Relaxed structures: F-43m ZnSe(110) on I-43d Sc4C3(110)

3 cells of ZnSe(110) on 2 of Sc4C3(110), with [1-1-2] along [001]; the film is strained by +4.1% and +4.1% in the plane and −2.4% along its normal. The learned potential PET-MAD placed the film on the substrate, for up to three pairs of terminations. DFT then relaxed up to 6 Å on each side of the interface, with the rest of the substrate held and the rest of the film rigid, and the same atoms of each slab alone.

The interface (54 C, 72 Sc, 30 Se and 30 Zn atoms), relaxed in r2SCAN+rVV10:
186
Lattice="4.1534 5.8738 0 -8.3068 5.8738 0 0 0 56" pbc="T T F"
Sc 1.478 2.599 7.17
Sc -0.599 8.473 7.17
Sc -4.032 6.428 7.465
Sc 2.198 6.428 7.465
C -0.371 1.999 7.898
C -2.448 7.873 7.898
C -5.685 7.377 8.569
C 0.545 7.377 8.569
C -3.569 4.795 8.983
C 2.661 4.795 8.983
Sc -7.935 6.173 9.225
Sc -1.705 6.173 9.225
Sc -1.645 2.975 9.462
Sc -3.722 8.849 9.462
Sc 1.463 3.024 9.87
Sc -0.614 8.898 9.87
Sc -4.977 6.101 10.268
Sc 1.253 6.101 10.268
C -0.537 4.737 10.489
C -2.614 10.611 10.489
C -0.528 1.443 11.009
C -2.604 7.316 11.009
C -3.681 2.607 11.726
C -5.758 8.481 11.726
Sc -2.845 4.689 11.764
Sc -4.922 10.563 11.764
Sc 0.209 3.796 12.325
Sc -7.071 6.737 12.283
Sc -0.841 6.737 12.283
Sc -1.867 9.669 12.325
Sc -1.868 1.763 12.788
Sc -3.945 7.637 12.788
C -4.673 5.507 12.913
C 1.558 5.507 12.913
C -1.557 4.405 13.549
C -3.634 10.279 13.549
C 0.519 1.836 14.184
C -1.557 7.709 14.184
Sc -3.945 3.232 14.309
Sc 2.285 3.232 14.309
Sc -5.817 5.874 14.82
Sc -2.702 5.874 14.82
Sc 0.413 5.874 14.82
Sc 3.528 5.874 14.82
Sc -0.83 3.232 15.331
Sc -2.906 9.106 15.331
C -2.596 1.836 15.456
C -4.673 7.709 15.456
C -4.673 4.405 16.092
C 1.558 4.405 16.092
C -7.788 5.507 16.728
C -1.558 5.507 16.728
Sc 1.247 1.763 16.853
Sc -0.83 7.637 16.853
Sc -2.906 3.816 17.364
Sc -3.945 6.753 17.364
Sc 2.285 6.753 17.364
Sc -4.983 9.689 17.364
Sc -6.022 4.7 17.875
Sc 0.208 4.7 17.875
C -0.519 2.57 18
C -2.596 8.444 18
C -5.711 7.342 18.635
C 0.519 7.342 18.635
C -3.634 4.772 19.271
C 2.596 4.772 19.271
Sc 0.209 0.295 19.396
Sc -1.868 6.169 19.396
Sc -1.664 2.937 19.907
Sc 1.451 2.937 19.907
Sc -3.741 8.811 19.907
Sc -0.625 8.811 19.907
Sc -4.983 6.169 20.418
Sc 1.247 6.169 20.418
C -6.749 4.772 20.543
C -0.519 4.772 20.543
C -0.519 1.468 21.179
C -2.596 7.342 21.179
C -3.634 2.57 21.815
C -5.711 8.444 21.815
Sc -2.906 4.7 21.94
Sc 3.324 4.7 21.94
Sc 0.208 3.816 22.451
Sc -7.06 6.753 22.451
Sc -0.83 6.753 22.451
Sc -1.868 9.689 22.451
Sc -1.868 1.763 22.961
Sc -3.945 7.637 22.961
C -4.673 5.507 23.086
C 1.558 5.507 23.086
C -1.557 4.405 23.722
C -3.634 10.279 23.722
C 0.519 1.836 24.358
C -1.557 7.709 24.358
Sc -3.945 3.211 24.512
Sc -6.029 9.091 24.478
Sc 3.526 5.871 24.947
Sc -5.804 5.87 25.003
Sc -2.71 5.879 24.985
Sc 0.417 5.877 25.009
Sc -0.828 3.229 25.535
Sc -2.904 9.121 25.5
C -4.673 7.714 25.71
C 1.523 7.715 25.767
C -4.677 4.392 26.249
C 1.516 4.384 26.208
C -3.619 11.356 26.757
C -1.57 5.51 26.861
Sc -7.022 7.585 27.013
Sc -0.808 7.592 27.089
Sc -5.012 9.654 27.444
Sc -2.937 3.838 27.529
Sc 2.479 6.675 27.617
Sc -3.805 6.742 27.657
Sc 0.233 4.745 28.04
Sc -6.053 4.777 28
C -0.448 2.619 28.112
C -2.49 8.527 28.256
C -5.579 7.325 28.839
C 0.743 7.233 29.068
C 2.233 4.424 29.221
C -4.155 4.648 29.367
Zn -1.788 2.551 29.653
Zn -4.069 8.732 29.688
Sc 1.198 2.613 29.891
Sc -0.817 8.512 29.965
Zn -2.531 5.352 30.232
Sc -5.175 6.122 30.646
Sc 1.682 5.807 30.663
Se -7.921 6.007 31.068
Se -0.729 4.18 31.199
Se -2.901 7.484 31.525
Se 2.047 2.941 33.103
Se -5.034 4.783 33.173
Se 0.656 6.876 33.17
Zn -7.041 6.408 33.299
Zn -1.417 8.258 33.436
Zn 0.14 4.448 33.531
Zn -3.578 5.343 35.089
Zn -4.924 9.28 35.1
Se -1.524 3.895 35.18
Se 4.015 5.84 35.184
Zn 2.035 7.343 35.154
Se -2.934 7.755 35.236
Se 1.972 2.91 37.097
Zn -0.059 4.395 37.097
Se -4.95 4.868 37.097
Zn -6.982 6.353 37.097
Se 0.588 6.826 37.097
Zn -1.444 8.311 37.097
Se -1.489 3.889 39.045
Zn -3.521 5.374 39.046
Se 4.049 5.847 39.045
Zn 2.017 7.332 39.046
Se -2.873 7.805 39.045
Zn -4.905 9.29 39.046
Se 1.972 2.91 40.994
Zn -0.059 4.395 40.994
Se -4.95 4.868 40.994
Zn -6.982 6.353 40.994
Se 0.588 6.826 40.994
Zn -1.444 8.311 40.994
Se -1.489 3.889 42.942
Zn -3.521 5.374 42.942
Se 4.049 5.847 42.942
Zn 2.017 7.332 42.942
Se -2.873 7.805 42.942
Zn -4.905 9.29 42.942
Se 1.987 2.915 44.898
Zn -0.05 4.398 44.869
Se -4.936 4.873 44.898
Zn -6.972 6.356 44.869
Se 0.602 6.831 44.898
Zn -1.434 8.313 44.869
Se -1.486 3.887 46.84
Se 4.052 5.845 46.84
Se -2.87 7.803 46.84
Zn -3.512 5.374 46.894
Zn 2.026 7.332 46.894
Zn -4.896 9.29 46.894
Zn 0.345 4.533 48.28
Zn -6.577 6.491 48.28
Zn -1.039 8.449 48.28
Se 2.063 2.937 48.869
Se -4.859 4.895 48.869
Se 0.679 6.853 48.869

The strained slab of F-43m ZnSe(110) alone (30 Se and 30 Zn atoms), relaxed in r2SCAN+rVV10:
60
Lattice="4.1534 5.8738 0 -8.3068 5.8738 0 0 0 30.72" pbc="T T F"
Se -1.388 3.914 6.513
Se 4.149 5.873 6.512
Se -2.772 7.83 6.512
Zn -1.721 1.594 7.101
Zn -3.103 5.511 7.101
Zn -4.488 9.427 7.101
Se 1.987 2.905 8.542
Zn -0.038 4.392 8.487
Se -4.936 4.864 8.542
Zn -6.962 6.351 8.486
Se 0.602 6.82 8.542
Zn -1.422 8.309 8.486
Se -1.462 3.892 10.482
Zn -3.498 5.375 10.51
Se 4.076 5.849 10.482
Zn 2.04 7.333 10.51
Se -2.845 7.808 10.482
Zn -4.882 9.29 10.51
Se 1.984 2.908 12.437
Zn -0.048 4.393 12.437
Se -4.939 4.866 12.437
Zn -6.97 6.351 12.437
Se 0.599 6.824 12.437
Zn -1.432 8.309 12.437
Se -1.478 3.887 14.385
Zn -3.509 5.372 14.385
Se 4.06 5.845 14.385
Zn 2.029 7.33 14.385
Se -2.862 7.803 14.385
Zn -4.893 9.288 14.385
Se 1.984 2.908 16.333
Zn -0.048 4.393 16.333
Se -4.939 4.866 16.333
Zn -6.97 6.351 16.333
Se 0.599 6.824 16.333
Zn -1.432 8.309 16.333
Se -1.478 3.887 18.281
Zn -3.509 5.372 18.281
Se 4.06 5.845 18.281
Zn 2.029 7.33 18.281
Se -2.862 7.803 18.281
Zn -4.893 9.288 18.281
Se 1.998 2.913 20.237
Zn -0.038 4.396 20.209
Se -4.924 4.87 20.237
Zn -6.961 6.354 20.209
Se 0.614 6.828 20.237
Zn -1.423 8.311 20.209
Se -1.474 3.885 22.18
Zn -3.5 5.372 22.233
Se 4.064 5.843 22.18
Zn 2.038 7.33 22.233
Se -2.859 7.801 22.18
Zn -4.885 9.288 22.233
Zn 0.357 4.531 23.619
Zn -6.566 6.489 23.619
Zn -1.028 8.447 23.619
Se 2.075 2.935 24.208
Se -4.848 4.893 24.208
Se 0.69 6.851 24.208

The interface (54 C, 72 Sc, 30 Se and 30 Zn atoms), relaxed in r2SCAN+rVV10:
186
Lattice="4.1534 5.8738 0 -8.3068 5.8738 0 0 0 56" pbc="T T F"
Sc -2.844 3.033 7.409
Sc -4.921 8.907 7.409
Sc -5.584 5.035 7.77
Sc 0.646 5.035 7.77
C -0.816 3.442 7.891
C -2.892 9.315 7.891
C -5.887 7.149 8.549
C 0.343 7.149 8.549
C -3.681 4.554 8.944
C 2.549 4.554 8.944
Sc -8.104 6.019 9.188
Sc -1.874 6.019 9.188
Sc 1.414 2.843 9.776
Sc -0.663 8.717 9.776
Sc -1.598 3.063 9.877
Sc -3.675 8.937 9.877
Sc -4.972 6.176 10.33
Sc 1.259 6.176 10.33
C -6.831 4.885 10.657
C -0.601 4.885 10.657
C -0.565 1.365 10.973
C -2.642 7.239 10.973
C -5.715 8.434 11.714
C 0.515 8.434 11.714
Sc -2.888 4.703 11.881
Sc -4.965 10.576 11.881
Sc -7.077 6.736 12.322
Sc -0.847 6.736 12.322
Sc 0.237 3.838 12.392
Sc -1.839 9.712 12.392
Sc -1.868 1.763 12.864
Sc -3.945 7.637 12.864
C -4.673 5.507 12.989
C 1.558 5.507 12.989
C -1.557 4.405 13.625
C -3.634 10.279 13.625
C 0.519 1.836 14.261
C -1.557 7.709 14.261
Sc -3.945 3.232 14.386
Sc 2.285 3.232 14.386
Sc -5.817 5.874 14.897
Sc -2.702 5.874 14.897
Sc 0.413 5.874 14.897
Sc 3.528 5.874 14.897
Sc -0.83 3.232 15.408
Sc -2.906 9.106 15.408
C -2.596 1.836 15.533
C -4.673 7.709 15.533
C -4.673 4.405 16.169
C 1.558 4.405 16.169
C -7.788 5.507 16.804
C -1.558 5.507 16.804
Sc 1.247 1.763 16.929
Sc -0.83 7.637 16.929
Sc -2.906 3.816 17.44
Sc -3.945 6.753 17.44
Sc 2.285 6.753 17.44
Sc -4.983 9.689 17.44
Sc -6.022 4.7 17.951
Sc 0.208 4.7 17.951
C -0.519 2.57 18.076
C -2.596 8.444 18.076
C -5.711 7.342 18.712
C 0.519 7.342 18.712
C -3.634 4.772 19.348
C 2.596 4.772 19.348
Sc 0.209 0.295 19.473
Sc -1.868 6.169 19.473
Sc -1.664 2.937 19.984
Sc 1.451 2.937 19.984
Sc -3.741 8.811 19.984
Sc -0.625 8.811 19.984
Sc -4.983 6.169 20.494
Sc 1.247 6.169 20.494
C -6.749 4.772 20.619
C -0.519 4.772 20.619
C -0.519 1.468 21.255
C -2.596 7.342 21.255
C -3.634 2.57 21.891
C -5.711 8.444 21.891
Sc -2.906 4.7 22.016
Sc 3.324 4.7 22.016
Sc 0.208 3.816 22.527
Sc -7.06 6.753 22.527
Sc -0.83 6.753 22.527
Sc -1.868 9.689 22.527
Sc -1.868 1.763 23.038
Sc -3.945 7.637 23.038
C -4.673 5.507 23.163
C 1.558 5.507 23.163
C -1.557 4.405 23.799
C -3.634 10.279 23.799
C 0.519 1.836 24.435
C -1.557 7.709 24.435
Sc -3.927 3.232 24.534
Sc -6 9.121 24.532
Sc -5.783 5.82 25.084
Sc -2.676 5.894 25.131
Sc 0.41 5.853 25.06
Sc 3.549 5.883 25.075
Sc -0.877 3.173 25.572
C 1.515 7.677 25.63
Sc -2.935 9.118 25.568
C -4.666 7.693 25.675
C 1.65 4.453 26.327
C -4.603 4.346 26.353
C -7.544 5.482 26.804
Sc -6.993 7.677 26.936
C -1.459 5.599 27.092
Sc -0.775 7.772 27.085
Sc 2.151 6.797 27.602
Sc -2.819 3.897 27.724
Sc -4.053 6.932 27.689
Sc -4.901 9.921 27.702
C -0.545 2.513 27.807
Sc 0.302 4.506 28.06
Sc -5.933 4.67 28.089
C -2.706 8.559 28.28
C 0.421 7.69 28.965
C -5.804 7.9 29.023
C -3.755 5.192 29.298
C 2.685 5.329 29.366
Sc -1.729 6.338 29.425
Sc 0.183 1.365 29.6
Zn 1.975 3.659 30.24
Zn -5.045 6.404 30.212
Sc -3.62 8.934 30.21
Zn 1.437 6.557 30.322
Sc -3.921 3.419 30.542
Se -0.576 3.882 30.8
Se -6.949 5.381 31.234
Se -1.704 7.745 31.573
Se 1.89 6.858 32.847
Se -5.204 8.771 32.847
Zn -1.591 3.409 33.081
Se -3.672 4.748 33.051
Zn -4.482 11.152 33.089
Zn -3.275 7.184 33.287
Zn 0.441 6.326 34.849
Zn -5.15 4.269 34.937
Zn -6.528 8.232 34.909
Se -0.172 3.89 34.963
Se -7.15 5.807 34.958
Se -1.626 7.748 35.027
Zn -1.688 3.341 36.878
Se -3.719 4.826 36.878
Se 1.819 6.784 36.878
Zn -3.072 7.257 36.878
Se -5.104 8.742 36.878
Zn -4.457 11.173 36.878
Se -0.258 3.847 38.826
Zn -5.149 4.32 38.826
Se -7.18 5.805 38.826
Zn 0.389 6.278 38.826
Se -1.642 7.763 38.826
Zn -6.533 8.236 38.826
Zn -1.688 3.341 40.774
Se -3.719 4.826 40.774
Se 1.819 6.784 40.774
Zn -3.072 7.257 40.774
Se -5.104 8.742 40.774
Zn -4.457 11.173 40.774
Se -0.258 3.847 42.722
Zn -5.149 4.32 42.722
Se -7.18 5.805 42.722
Zn 0.389 6.278 42.722
Se -1.642 7.763 42.722
Zn -6.533 8.236 42.722
Zn -1.697 3.339 44.649
Zn -3.081 7.255 44.649
Zn -4.466 11.17 44.649
Se -3.733 4.822 44.678
Se 1.804 6.78 44.678
Se -5.118 8.738 44.678
Se -0.261 3.849 46.62
Se -7.183 5.807 46.62
Se -1.645 7.765 46.62
Zn -5.157 4.32 46.674
Zn 0.38 6.278 46.674
Zn -6.542 8.236 46.674
Zn -2.092 3.204 48.06
Zn 3.446 5.162 48.06
Zn -3.477 7.119 48.06
Se -3.81 4.799 48.649
Se 1.728 6.757 48.649
Se -5.194 8.715 48.649
